Relaxed structures from a DFT study of interstitial N at the coincidence interface of NiAl(110) with Ru(0001)

They can include metastable forms and reference structures, such as a clean host or a free molecule. Learned potentials proposed many of the starting structures, and made any amorphous part.

A periodic cell (Al56NNi56Ru60), relaxed in r2SCAN with the first 31 atoms held:
173
Lattice="0 8.0993 0 -11.4542 -4.0497 0 -1.27 0 22.9982" pbc="T T T"
Ru -9.828 -2.694 18.972
Ru -12.131 -1.323 18.952
Ru -7.493 -1.332 18.971
Ru -9.79 0.001 18.965
Ru -5.289 0.001 19.039
Ru -12.131 1.324 18.952
Ru -7.493 1.334 18.971
Ru -2.93 1.272 18.964
Ru -9.828 2.695 18.972
Ru -5.188 2.766 18.962
Ru -12.036 4.05 19.011
Ru -7.566 4.05 18.987
Ru -5.188 5.334 18.962
Ru -2.93 6.829 18.964
Ru -2.924 4.05 19.089
Al -11.429 -2.161 21.174
Al -8.602 -2.043 21.175
Ni -7.287 0.001 21.225
Ni -4.118 0.001 21.246
Ni -1.669 0.001 21.24
Al -5.777 1.871 21.181
Al -8.602 2.044 21.175
Al -11.429 2.162 21.174
Al -2.874 2.252 21.186
Ni -9.928 4.05 21.223
Ni -4.55 4.05 21.21
Ni -1.196 4.05 21.193
Al -2.874 5.849 21.186
Al -5.777 6.229 21.181
Ni -10.062 0.001 21.402
Ni -7.091 4.05 21.38
Ni -8.777 -2.051 0.23
Ni -5.897 -2.01 0.232
Al -4.454 -0.004 0.213
Ni -8.776 2.044 0.23
Ni -5.898 2.002 0.233
Ni -3.038 2.028 0.206
Ni -0.186 2.03 0.202
Al -10.23 4.045 0.195
Al -1.612 4.045 0.214
Ni -3.038 6.061 0.202
Ni -0.185 6.06 0.2
Al -10.216 -0.005 0.296
Al -7.336 -0.005 0.275
Al -1.617 -0.005 0.298
Al -7.326 4.046 0.257
Al -4.459 4.043 0.31
Ni -8.786 4.04 2.238
Al -10.216 -2.039 2.256
Al -7.343 -2.036 2.263
Ni -8.78 -0.011 2.279
Ni -5.898 -0.01 2.255
Ni -3.055 -0.008 2.272
Ni -0.181 -0.011 2.262
Al -10.214 2.018 2.256
Al -7.343 2.015 2.264
Al -4.473 2.012 2.267
Al -1.617 2.016 2.26
Ni -5.911 4.038 2.283
Ni -3.032 4.041 2.277
Ni -0.201 4.039 2.274
Al -4.474 6.067 2.263
Al -1.617 6.064 2.255
Ni -11.644 -2.042 4.289
Ni -8.786 -2.038 4.282
Al -10.219 -0.017 4.289
Al -7.344 -0.017 4.282
Al -4.492 -0.017 4.291
Al -1.618 -0.016 4.283
Ni -11.645 2.008 4.283
Ni -8.784 2.004 4.28
Ni -5.92 2.013 4.291
Ni -3.051 2.007 4.299
Al -10.209 4.033 4.275
Al -7.361 4.033 4.283
Al -4.479 4.033 4.293
Al -1.622 4.033 4.295
Ni -5.918 6.052 4.285
Ni -3.051 6.063 4.285
Al -10.22 -2.047 6.318
Al -7.365 -2.047 6.307
Ni -11.656 -0.022 6.311
Ni -8.783 -0.023 6.298
Ni -5.94 -0.022 6.321
Ni -3.058 -0.029 6.295
Al -10.217 2.005 6.312
Al -7.366 2.003 6.31
Al -4.493 1.997 6.318
Al -1.62 2.001 6.325
Ni -11.628 4.028 6.289
Ni -8.805 4.029 6.308
Ni -5.929 4.026 6.298
Ni -3.048 4.011 6.321
Al -4.491 6.05 6.308
Al -1.621 6.046 6.312
Al -10.224 -0.023 8.278
Al -7.389 -0.022 8.349
Al -4.517 -0.026 8.309
Al -1.595 -0.026 8.256
Ni -5.954 1.985 8.344
Al -7.38 4.027 8.29
Al -4.49 4.018 8.298
Ni -3.055 6.026 8.339
Ni -5.946 6.067 8.334
Ni -8.797 -2.063 8.367
Ni -11.638 -2.04 8.385
Ni -11.637 1.997 8.369
Ni -8.804 2.019 8.364
Ni -3.064 1.99 8.378
Al -10.232 4.032 8.369
Al -1.625 4.012 8.364
Ni -2.996 0.042 10.133
Ni -5.957 3.997 10.174
Ni -8.92 -0.026 10.272
Ni -5.957 -0.03 10.347
Al -1.583 5.824 10.344
Al -10.191 -2.235 10.416
Al -7.345 -1.976 10.413
Ni -11.395 -0.031 10.375
Al -7.357 1.92 10.422
Al -4.551 1.939 10.412
Al -10.194 2.205 10.406
Al -1.652 2.198 10.4
Ni -8.618 4.034 10.383
Ni -3.257 4.009 10.377
Ni -11.863 4.06 10.363
Al -4.57 6.075 10.364
N -2.929 6.845 11.479
Ru -1.383 4.025 12.528
Ru -10.49 4.051 12.541
Ru -10.546 -1.266 12.646
Ru -5.967 -1.35 12.622
Ru -8.168 0.011 12.602
Ru -3.725 0.103 12.625
Ru -10.554 1.273 12.639
Ru -5.953 1.363 12.623
Ru -8.278 2.739 12.634
Ru -3.624 2.719 12.642
Ru -5.949 4.062 12.636
Ru -8.266 5.374 12.636
Ru -3.675 5.358 12.626
Ru -1.296 6.795 12.617
Ru -1.322 1.336 12.668
Ru -9.793 -2.691 14.739
Ru -12.08 -1.343 14.733
Ru -7.498 -1.347 14.749
Ru -9.754 0.006 14.738
Ru -5.221 0.007 14.737
Ru -2.906 1.348 14.726
Ru -12.091 1.355 14.711
Ru -7.494 1.357 14.743
Ru -9.797 2.695 14.742
Ru -5.199 2.714 14.737
Ru -7.496 4.054 14.716
Ru -5.197 5.397 14.729
Ru -12.063 4.044 14.771
Ru -2.918 4.055 14.769
Ru -2.91 6.761 14.781
Ru -3.706 0.009 16.846
Ru -10.533 4.052 16.839
Ru -1.389 4.052 16.833
Ru -5.96 -1.355 16.879
Ru -10.553 -1.337 16.876
Ru -8.249 0.002 16.877
Ru -10.557 1.34 16.874
Ru -1.379 1.34 16.905
Ru -5.959 1.356 16.859
Ru -8.262 2.704 16.862
Ru -3.663 2.7 16.874
Ru -5.988 4.052 16.881
Ru -8.261 5.397 16.866
Ru -3.668 5.397 16.885
Ru -1.376 6.758 16.892

A periodic cell (Al56NNi56Ru60), relaxed in r2SCAN with the first 31 atoms held:
173
Lattice="0 8.0993 0 -11.4542 -4.0497 0 -1.27 0 22.9982" pbc="T T T"
Ru -9.828 -2.694 18.972
Ru -12.131 -1.323 18.952
Ru -7.493 -1.332 18.971
Ru -9.79 0.001 18.965
Ru -5.289 0.001 19.039
Ru -12.131 1.324 18.952
Ru -7.493 1.334 18.971
Ru -2.93 1.272 18.964
Ru -9.828 2.695 18.972
Ru -5.188 2.766 18.962
Ru -12.036 4.05 19.011
Ru -7.566 4.05 18.987
Ru -5.188 5.334 18.962
Ru -2.93 6.829 18.964
Ru -2.924 4.05 19.089
Al -11.429 -2.161 21.174
Al -8.602 -2.043 21.175
Ni -7.287 0.001 21.225
Ni -4.118 0.001 21.246
Ni -1.669 0.001 21.24
Al -5.777 1.871 21.181
Al -8.602 2.044 21.175
Al -11.429 2.162 21.174
Al -2.874 2.252 21.186
Ni -9.928 4.05 21.223
Ni -4.55 4.05 21.21
Ni -1.196 4.05 21.193
Al -2.874 5.849 21.186
Al -5.777 6.229 21.181
Ni -10.062 0.001 21.402
Ni -7.091 4.05 21.38
Ni -8.758 -2.058 0.23
Ni -5.879 -2.018 0.237
Al -4.435 -0.01 0.213
Ni -8.76 2.037 0.23
Ni -5.882 1.995 0.232
Ni -3.018 2.023 0.202
Ni -0.168 2.026 0.2
Al -10.211 4.04 0.197
Al -1.592 4.04 0.212
Ni -3.023 6.053 0.205
Ni -0.164 6.053 0.2
Al -10.197 -0.013 0.297
Al -7.319 -0.013 0.274
Al -1.598 -0.014 0.298
Al -7.31 4.039 0.257
Al -4.441 4.036 0.308
Ni -8.751 4.025 2.242
Al -10.178 -2.054 2.256
Al -7.308 -2.049 2.267
Ni -8.742 -0.026 2.28
Ni -5.864 -0.022 2.255
Ni -3.021 -0.026 2.277
Al -10.178 2.004 2.257
Al -7.31 2.001 2.263
Al -4.438 1.997 2.26
Al -1.581 2 2.255
Ni -5.878 4.025 2.282
Ni -2.998 4.023 2.271
Ni -0.164 4.025 2.27
Al -1.583 6.049 2.255
Al -4.439 6.053 2.267
Ni -0.145 8.074 2.265
Ni -11.591 -2.064 4.281
Ni -8.732 -2.057 4.287
Al -10.167 -0.037 4.285
Al -7.289 -0.037 4.289
Al -4.44 -0.037 4.295
Al -1.57 -0.037 4.287
Ni -11.595 1.989 4.284
Ni -8.731 1.983 4.282
Ni -5.867 1.997 4.282
Ni -3.002 1.985 4.285
Al -10.158 4.013 4.279
Al -7.311 4.014 4.286
Al -4.427 4.014 4.287
Al -1.569 4.013 4.283
Ni -5.867 6.033 4.297
Ni -3 6.04 4.295
Al -10.157 -2.074 6.315
Al -7.294 -2.076 6.319
Ni -5.857 -0.059 6.333
Ni -11.591 -0.046 6.298
Ni -8.723 -0.049 6.297
Ni -2.992 -0.046 6.311
Al -10.158 1.98 6.309
Al -7.293 1.971 6.309
Al -4.422 1.969 6.311
Al -1.548 1.979 6.307
Ni -11.57 4 6.298
Ni -8.739 4.003 6.314
Ni -5.859 3.995 6.29
Ni -2.969 4.002 6.294
Al -4.419 6.026 6.322
Al -1.556 6.028 6.319
Al -10.159 -0.054 8.278
Al -7.302 -0.07 8.331
Al -4.396 -0.08 8.349
Al -1.533 -0.054 8.279
Ni -5.854 1.933 8.342
Ni -8.738 1.983 8.342
Ni -2.943 1.983 8.341
Al -7.299 3.988 8.289
Al -4.38 3.99 8.26
Ni -11.576 -2.072 8.376
Ni -8.734 -2.099 8.361
Ni -11.565 1.97 8.376
Al -10.163 4.001 8.369
Al -1.529 4.008 8.357
Ni -5.847 6.007 8.369
Ni -2.961 6.013 8.378
Ni -5.801 3.992 10.113
Ni -8.818 -0.105 10.239
Ni -5.929 -0.052 10.337
Ni -2.75 -0.072 10.33
Al -4.329 1.759 10.286
Ni -3.102 4.058 10.339
Al -10.111 -2.246 10.418
Al -7.244 -2.065 10.415
Ni -11.331 -0.032 10.384
Al -7.334 1.884 10.385
Al -10.106 2.144 10.399
Al -1.534 2.199 10.394
Ni -11.758 4.015 10.355
Ni -8.577 3.993 10.367
Al -1.519 5.838 10.412
Al -4.439 6.149 10.413
N -5.296 2.847 11.527
Ru -10.505 4.055 12.546
Ru -1.414 4.055 12.529
Ru -10.598 -1.272 12.637
Ru -5.965 -1.329 12.627
Ru -8.227 0.017 12.618
Ru -3.723 -0.014 12.613
Ru -10.59 1.288 12.646
Ru -6.014 1.327 12.601
Ru -1.393 1.284 12.643
Ru -8.322 2.725 12.634
Ru -3.611 2.73 12.588
Ru -8.312 5.396 12.627
Ru -3.623 5.423 12.649
Ru -1.391 6.832 12.645
Ru -6.043 4.181 12.668
Ru -9.819 -2.688 14.74
Ru -12.112 -1.347 14.725
Ru -7.515 -1.342 14.746
Ru -9.787 0.004 14.725
Ru -12.108 1.357 14.724
Ru -7.508 1.363 14.735
Ru -2.948 1.355 14.709
Ru -9.822 2.697 14.749
Ru -7.534 4.061 14.727
Ru -5.21 5.412 14.742
Ru -2.935 6.768 14.739
Ru -5.241 0.016 14.753
Ru -5.218 2.723 14.786
Ru -2.943 4.047 14.758
Ru -12.073 4.055 14.776
Ru -10.544 4.053 16.846
Ru -1.406 4.054 16.813
Ru -10.567 -1.336 16.871
Ru -5.969 -1.35 16.861
Ru -8.263 0.004 16.874
Ru -3.714 0.005 16.858
Ru -10.567 1.338 16.875
Ru -1.397 1.346 16.879
Ru -5.976 1.357 16.87
Ru -8.275 2.702 16.884
Ru -3.669 2.701 16.889
Ru -6.004 4.061 16.892
Ru -8.276 5.4 16.862
Ru -3.669 5.402 16.9
Ru -1.393 6.761 16.883

A periodic cell (Al56NNi56Ru60), relaxed in r2SCAN with the first 31 atoms held:
173
Lattice="0 8.0993 0 -11.4542 -4.0497 0 -1.27 0 22.9982" pbc="T T T"
Ru -9.828 -2.694 18.972
Ru -12.131 -1.323 18.952
Ru -7.493 -1.332 18.971
Ru -9.79 0.001 18.965
Ru -5.289 0.001 19.039
Ru -12.131 1.324 18.952
Ru -7.493 1.334 18.971
Ru -2.93 1.272 18.964
Ru -9.828 2.695 18.972
Ru -5.188 2.766 18.962
Ru -12.036 4.05 19.011
Ru -7.566 4.05 18.987
Ru -5.188 5.334 18.962
Ru -2.93 6.829 18.964
Ru -2.924 4.05 19.089
Al -11.429 -2.161 21.174
Al -8.602 -2.043 21.175
Ni -7.287 0.001 21.225
Ni -4.118 0.001 21.246
Ni -1.669 0.001 21.24
Al -5.777 1.871 21.181
Al -8.602 2.044 21.175
Al -11.429 2.162 21.174
Al -2.874 2.252 21.186
Ni -9.928 4.05 21.223
Ni -4.55 4.05 21.21
Ni -1.196 4.05 21.193
Al -2.874 5.849 21.186
Al -5.777 6.229 21.181
Ni -10.062 0.001 21.402
Ni -7.091 4.05 21.38
Ni -8.783 -2.046 0.231
Ni -5.905 -2.005 0.233
Al -4.462 0.001 0.214
Ni -8.782 2.049 0.231
Ni -5.905 2.008 0.234
Ni -3.045 2.035 0.202
Ni -0.189 2.037 0.202
Al -10.235 4.05 0.194
Al -1.617 4.05 0.213
Ni -3.043 6.067 0.204
Ni -0.191 6.067 0.2
Al -10.22 0.003 0.297
Al -7.342 0.001 0.278
Al -1.624 0.003 0.297
Al -7.332 4.052 0.254
Al -4.464 4.052 0.308
Ni -8.798 4.052 2.235
Al -10.226 -2.026 2.257
Al -7.356 -2.022 2.264
Ni -8.791 0.003 2.288
Ni -5.911 0.002 2.262
Ni -3.068 0.002 2.272
Ni -0.192 0.003 2.26
Al -10.226 2.031 2.257
Al -7.356 2.026 2.265
Al -4.485 2.024 2.262
Al -1.629 2.028 2.255
Ni -5.924 4.052 2.276
Ni -3.042 4.052 2.274
Ni -0.21 4.052 2.272
Al -4.485 6.08 2.262
Al -1.629 6.076 2.255
Ni -11.664 -2.024 4.286
Ni -8.802 -2.018 4.286
Al -10.237 0.002 4.292
Al -7.357 0.002 4.295
Al -4.51 0.002 4.296
Al -1.639 0.002 4.279
Ni -11.664 2.027 4.286
Ni -8.802 2.021 4.285
Ni -5.933 2.034 4.288
Ni -3.07 2.023 4.29
Al -10.232 4.051 4.271
Al -7.38 4.051 4.274
Al -4.49 4.052 4.282
Al -1.639 4.051 4.289
Ni -5.933 6.07 4.286
Ni -3.069 6.08 4.29
Al -10.249 -2.025 6.317
Al -7.381 -2.019 6.312
Ni -11.688 0.001 6.307
Ni -8.812 0.001 6.309
Ni -5.947 0.001 6.345
Ni -3.08 0 6.298
Al -10.249 2.027 6.317
Al -7.381 2.021 6.312
Al -4.511 2.021 6.319
Al -1.649 2.028 6.317
Ni -11.67 4.05 6.288
Ni -8.832 4.051 6.281
Ni -5.938 4.051 6.262
Ni -3.067 4.05 6.311
Al -4.511 6.081 6.318
Al -1.649 6.073 6.317
Al -7.386 4.051 8.225
Al -10.269 0 8.278
Al -4.493 0.002 8.349
Al -1.649 0 8.278
Al -4.506 4.05 8.272
Al -10.292 4.052 8.335
Ni -11.702 -2.019 8.377
Ni -8.833 -2.037 8.361
Al -7.416 0.001 8.351
Ni -11.699 2.021 8.378
Ni -8.834 2.04 8.361
Ni -5.96 2 8.363
Ni -3.076 2.041 8.367
Al -1.653 4.052 8.375
Ni -5.958 6.101 8.362
Ni -3.079 6.061 8.365
Ni -5.957 4.056 10.121
Ni -8.716 4.051 10.232
Ni -9.032 0.002 10.298
Ni -2.968 0.004 10.27
Al -10.272 -2.224 10.395
Al -7.394 -1.834 10.381
Ni -11.482 0.004 10.369
Ni -5.882 0.002 10.358
Al -7.395 1.839 10.382
Al -4.554 1.976 10.416
Al -10.273 2.23 10.397
Al -1.699 2.222 10.413
Ni -11.944 4.053 10.384
Ni -3.284 4.052 10.383
Al -1.701 5.883 10.41
Al -4.551 6.13 10.417
N -7.322 4.054 11.494
Ru -1.401 4.053 12.533
Ru -8.264 -2.669 12.585
Ru -10.537 -1.268 12.632
Ru -5.914 -1.317 12.636
Ru -8.162 0.003 12.611
Ru -3.688 0.005 12.62
Ru -10.537 1.274 12.633
Ru -5.915 1.322 12.636
Ru -1.329 1.294 12.646
Ru -8.263 2.677 12.585
Ru -3.607 2.706 12.64
Ru -10.535 4.053 12.565
Ru -3.607 5.398 12.642
Ru -1.327 6.81 12.643
Ru -5.817 4.052 12.677
Ru -9.783 -2.698 14.732
Ru -7.488 -1.368 14.725
Ru -12.075 -1.342 14.713
Ru -12.074 1.346 14.713
Ru -2.901 1.341 14.726
Ru -7.488 1.373 14.728
Ru -9.784 2.702 14.73
Ru -5.181 2.698 14.749
Ru -5.182 5.407 14.749
Ru -2.901 6.763 14.723
Ru -9.749 0.002 14.751
Ru -5.207 0.003 14.768
Ru -12.046 4.05 14.789
Ru -7.492 4.052 14.781
Ru -2.912 4.051 14.779
Ru -3.697 0.001 16.844
Ru -1.384 4.052 16.815
Ru -5.958 -1.354 16.882
Ru -10.549 -1.339 16.869
Ru -8.241 0 16.872
Ru -10.549 1.34 16.871
Ru -1.376 1.345 16.881
Ru -5.957 1.355 16.882
Ru -8.263 2.697 16.874
Ru -3.658 2.697 16.881
Ru -10.527 4.05 16.864
Ru -5.979 4.05 16.895
Ru -8.262 5.403 16.876
Ru -3.657 5.405 16.88
Ru -1.377 6.755 16.881

A periodic cell (Al56NNi56Ru60), relaxed in r2SCAN with the first 31 atoms held:
173
Lattice="0 8.0993 0 -11.4542 -4.0497 0 -1.27 0 22.9982" pbc="T T T"
Ru -9.828 -2.694 18.972
Ru -12.131 -1.323 18.952
Ru -7.493 -1.332 18.971
Ru -9.79 0.001 18.965
Ru -5.289 0.001 19.039
Ru -12.131 1.324 18.952
Ru -7.493 1.334 18.971
Ru -2.93 1.272 18.964
Ru -9.828 2.695 18.972
Ru -5.188 2.766 18.962
Ru -12.036 4.05 19.011
Ru -7.566 4.05 18.987
Ru -5.188 5.334 18.962
Ru -2.93 6.829 18.964
Ru -2.924 4.05 19.089
Al -11.429 -2.161 21.174
Al -8.602 -2.043 21.175
Ni -7.287 0.001 21.225
Ni -4.118 0.001 21.246
Ni -1.669 0.001 21.24
Al -5.777 1.871 21.181
Al -8.602 2.044 21.175
Al -11.429 2.162 21.174
Al -2.874 2.252 21.186
Ni -9.928 4.05 21.223
Ni -4.55 4.05 21.21
Ni -1.196 4.05 21.193
Al -2.874 5.849 21.186
Al -5.777 6.229 21.181
Ni -10.062 0.001 21.402
Ni -7.091 4.05 21.38
Ni -8.761 -2.045 0.231
Ni -5.881 -2.005 0.233
Al -4.435 0.002 0.209
Ni -8.76 2.049 0.231
Ni -5.881 2.009 0.233
Ni -3.022 2.037 0.201
Ni -0.166 2.038 0.199
Al -10.212 4.051 0.198
Al -1.593 4.051 0.21
Ni -3.019 6.067 0.203
Ni -0.168 6.066 0.199
Al -10.199 0.003 0.295
Al -7.32 0.002 0.271
Al -1.597 0.003 0.296
Al -7.312 4.052 0.258
Al -4.443 4.052 0.307
Ni -5.863 0.003 2.244
Ni -8.754 4.053 2.247
Al -10.183 -2.027 2.256
Al -7.31 -2.023 2.263
Ni -8.747 0.003 2.273
Ni -3.02 0.003 2.268
Ni -0.149 0.003 2.268
Al -10.183 2.033 2.256
Al -7.31 2.029 2.263
Al -4.439 2.025 2.259
Al -1.584 2.029 2.252
Ni -5.879 4.052 2.283
Ni -2.998 4.053 2.269
Ni -0.169 4.053 2.266
Al -4.439 6.08 2.259
Al -1.584 6.077 2.252
Ni -11.603 -2.026 4.285
Ni -8.736 -2.017 4.28
Al -10.178 0.002 4.275
Al -7.285 0.002 4.272
Al -4.435 0.002 4.278
Al -1.577 0.002 4.283
Ni -11.603 2.03 4.285
Ni -8.737 2.021 4.279
Ni -5.864 2.035 4.285
Ni -3.002 2.027 4.286
Al -10.163 4.052 4.283
Al -7.313 4.052 4.287
Al -4.428 4.052 4.285
Al -1.578 4.052 4.282
Ni -5.864 6.069 4.284
Ni -3.002 6.077 4.286
Al -10.165 -2.029 6.31
Al -7.292 -2.026 6.302
Ni -11.613 0.001 6.284
Ni -8.723 0.001 6.251
Ni -5.833 0.001 6.297
Ni -3 0 6.302
Al -10.165 2.032 6.309
Al -7.292 2.028 6.302
Al -4.417 2.024 6.314
Al -1.567 2.028 6.324
Ni -11.593 4.051 6.296
Ni -8.739 4.05 6.323
Ni -5.851 4.05 6.294
Ni -2.983 4.05 6.306
Al -4.418 6.077 6.313
Al -1.567 6.074 6.324
Al -10.165 0 8.21
Al -7.239 0 8.242
Al -1.563 0 8.28
Ni -5.836 2.017 8.338
Al -4.406 4.049 8.291
Al -10.174 4.051 8.341
Al -7.289 4.051 8.29
Ni -5.834 6.084 8.339
Ni -11.592 -2.023 8.387
Ni -8.724 -2.045 8.354
Al -4.393 0.002 8.365
Ni -11.59 2.024 8.388
Ni -8.724 2.047 8.352
Ni -2.984 2.042 8.382
Al -1.558 4.052 8.368
Ni -2.987 6.058 8.381
Ni -8.71 0.005 10.038
Ni -5.844 4.051 10.174
Ni -11.315 0.002 10.329
Ni -5.899 0.002 10.336
Ni -2.834 0.002 10.318
Al -10.131 -2.284 10.38
Al -7.258 -1.98 10.406
Al -4.461 1.925 10.415
Al -7.258 1.984 10.407
Al -10.131 2.288 10.379
Al -1.579 2.258 10.415
Ni -11.848 4.052 10.365
Ni -8.522 4.051 10.382
Ni -3.232 4.052 10.406
Al -1.58 5.847 10.413
Al -4.461 6.179 10.418
N -9.796 0.007 11.539
Ru -10.501 4.054 12.541
Ru -1.448 4.055 12.539
Ru -10.608 -1.376 12.643
Ru -5.957 -1.351 12.617
Ru -8.163 0.003 12.593
Ru -3.747 0.006 12.607
Ru -1.388 1.283 12.645
Ru -10.609 1.387 12.644
Ru -5.956 1.359 12.618
Ru -3.64 2.717 12.641
Ru -8.266 2.757 12.643
Ru -5.969 4.057 12.632
Ru -8.266 5.351 12.642
Ru -3.641 5.389 12.645
Ru -1.389 6.824 12.642
Ru -9.81 -2.684 14.737
Ru -12.113 -1.346 14.729
Ru -7.513 -1.347 14.733
Ru -2.934 1.339 14.724
Ru -12.113 1.352 14.73
Ru -7.513 1.354 14.733
Ru -9.81 2.69 14.737
Ru -5.215 2.712 14.723
Ru -7.505 4.054 14.742
Ru -5.214 5.395 14.728
Ru -2.935 6.766 14.723
Ru -9.794 0.002 14.793
Ru -5.243 0.004 14.754
Ru -12.072 4.051 14.792
Ru -2.936 4.051 14.782
Ru -3.715 0.001 16.837
Ru -10.538 4.05 16.845
Ru -1.407 4.052 16.842
Ru -5.972 -1.355 16.859
Ru -10.569 -1.342 16.887
Ru -8.254 0 16.884
Ru -10.568 1.343 16.888
Ru -1.395 1.343 16.882
Ru -5.97 1.359 16.859
Ru -8.27 2.7 16.881
Ru -3.676 2.697 16.878
Ru -5.995 4.05 16.886
Ru -8.27 5.401 16.882
Ru -3.675 5.405 16.877
Ru -1.395 6.758 16.881

A periodic cell (Al56NNi56Ru60), relaxed in r2SCAN with the first 31 atoms held:
173
Lattice="0 8.0993 0 -11.4542 -4.0497 0 -1.27 0 22.9982" pbc="T T T"
Ru -9.828 -2.694 18.972
Ru -12.131 -1.323 18.952
Ru -7.493 -1.332 18.971
Ru -9.79 0.001 18.965
Ru -5.289 0.001 19.039
Ru -12.131 1.324 18.952
Ru -7.493 1.334 18.971
Ru -2.93 1.272 18.964
Ru -9.828 2.695 18.972
Ru -5.188 2.766 18.962
Ru -12.036 4.05 19.011
Ru -7.566 4.05 18.987
Ru -5.188 5.334 18.962
Ru -2.93 6.829 18.964
Ru -2.924 4.05 19.089
Al -11.429 -2.161 21.174
Al -8.602 -2.043 21.175
Ni -7.287 0.001 21.225
Ni -4.118 0.001 21.246
Ni -1.669 0.001 21.24
Al -5.777 1.871 21.181
Al -8.602 2.044 21.175
Al -11.429 2.162 21.174
Al -2.874 2.252 21.186
Ni -9.928 4.05 21.223
Ni -4.55 4.05 21.21
Ni -1.196 4.05 21.193
Al -2.874 5.849 21.186
Al -5.777 6.229 21.181
Ni -10.062 0.001 21.402
Ni -7.091 4.05 21.38
Ni -8.789 -2.058 0.23
Ni -5.908 -2.017 0.232
Al -4.465 -0.01 0.213
Ni -8.79 2.036 0.231
Ni -5.911 1.995 0.232
Ni -3.046 2.023 0.199
Ni -0.198 2.023 0.198
Al -10.242 4.039 0.194
Al -1.624 4.04 0.214
Ni -3.051 6.054 0.205
Ni -0.194 6.051 0.203
Al -10.227 -0.014 0.296
Al -7.347 -0.013 0.275
Al -1.629 -0.016 0.298
Al -7.338 4.038 0.254
Al -4.469 4.035 0.309
Ni -8.811 4.024 2.236
Al -10.238 -2.054 2.254
Al -7.366 -2.051 2.261
Ni -8.803 -0.028 2.279
Ni -5.921 -0.026 2.255
Ni -3.077 -0.028 2.272
Ni -0.203 -0.026 2.264
Al -10.238 2.003 2.26
Al -7.369 1.999 2.26
Al -4.496 1.995 2.259
Al -1.64 2 2.255
Ni -5.935 4.021 2.276
Ni -3.054 4.022 2.277
Ni -0.223 4.025 2.272
Al -1.64 6.048 2.259
Al -4.496 6.051 2.264
Ni -11.676 -2.061 4.279
Ni -8.817 -2.06 4.28
Al -10.248 -0.037 4.289
Al -7.375 -0.038 4.285
Al -4.528 -0.038 4.29
Al -1.654 -0.038 4.286
Ni -11.677 1.989 4.295
Ni -8.815 1.983 4.283
Ni -5.957 1.993 4.279
Ni -3.088 1.985 4.282
Al -10.243 4.011 4.279
Al -7.396 4.013 4.278
Al -4.516 4.013 4.284
Al -1.656 4.012 4.293
Ni -5.955 6.032 4.284
Ni -3.087 6.038 4.295
Al -10.256 -2.08 6.308
Al -7.405 -2.072 6.311
Ni -11.696 -0.053 6.303
Ni -3.111 -0.051 6.298
Ni -8.814 -0.048 6.3
Ni -5.982 -0.05 6.335
Al -10.258 1.974 6.32
Al -7.402 1.974 6.311
Al -4.551 1.971 6.295
Al -1.667 1.973 6.304
Ni -11.678 3.989 6.302
Ni -8.84 4.001 6.307
Ni -5.975 4.003 6.285
Ni -3.108 4 6.311
Al -4.543 6.029 6.309
Al -1.67 6.019 6.319
Ni -11.689 -2.1 8.338
Al -10.258 -0.062 8.264
Al -4.545 -0.066 8.341
Al -1.675 -0.07 8.271
Ni -3.156 1.982 8.303
Al -7.421 3.989 8.286
Al -4.566 3.99 8.299
Al -1.705 3.989 8.331
Ni -5.993 6.033 8.345
Ni -3.139 5.996 8.35
Ni -8.841 -2.104 8.37
Al -7.439 -0.064 8.377
Ni -11.706 1.944 8.378
Ni -5.989 1.936 8.351
Ni -8.829 1.98 8.367
Al -10.283 3.979 8.363
Ni -3.037 -0.121 10.242
Ni -11.6 0.017 10.22
Ni -6.022 3.938 10.187
Ni -9.036 -0.09 10.316
Al -1.825 2.012 10.251
Al -10.24 -2.307 10.38
Al -7.381 -1.994 10.417
Ni -5.948 -0.06 10.363
Al -7.413 1.841 10.431
Al -4.58 1.901 10.409
Al -10.254 2.152 10.384
Ni -11.936 3.952 10.358
Ni -8.639 3.982 10.383
Ni -3.313 3.984 10.375
Al -1.767 5.865 10.388
Al -4.621 6.033 10.412
N -12 -1.294 11.498
Ru -10.461 4.015 12.505
Ru -10.428 -1.306 12.639
Ru -5.938 -1.343 12.629
Ru -8.155 0.005 12.618
Ru -3.69 0.019 12.617
Ru -1.357 1.283 12.619
Ru -5.921 1.357 12.62
Ru -8.238 2.742 12.644
Ru -3.637 2.709 12.632
Ru -5.909 4.073 12.633
Ru -1.407 4.15 12.563
Ru -8.247 5.347 12.64
Ru -3.613 5.404 12.636
Ru -1.332 6.807 12.637
Ru -10.497 1.32 12.669
Ru -9.786 -2.691 14.732
Ru -7.481 -1.351 14.749
Ru -5.206 0.007 14.738
Ru -2.894 1.347 14.708
Ru -12.066 1.353 14.714
Ru -9.779 2.698 14.747
Ru -5.187 2.717 14.734
Ru -7.471 4.053 14.724
Ru -5.182 5.4 14.739
Ru -2.9 6.768 14.728
Ru -12.062 -1.346 14.779
Ru -9.745 0.008 14.755
Ru -7.476 1.358 14.751
Ru -12.051 4.062 14.767
Ru -2.902 4.051 14.756
Ru -3.693 0.007 16.832
Ru -1.386 4.062 16.822
Ru -5.951 -1.352 16.862
Ru -10.539 -1.338 16.887
Ru -8.24 0.002 16.877
Ru -10.548 1.342 16.901
Ru -1.38 1.339 16.889
Ru -5.948 1.358 16.862
Ru -8.254 2.706 16.869
Ru -3.655 2.701 16.893
Ru -10.525 4.051 16.857
Ru -5.979 4.052 16.884
Ru -8.255 5.396 16.867
Ru -3.656 5.403 16.875
Ru -1.373 6.761 16.874
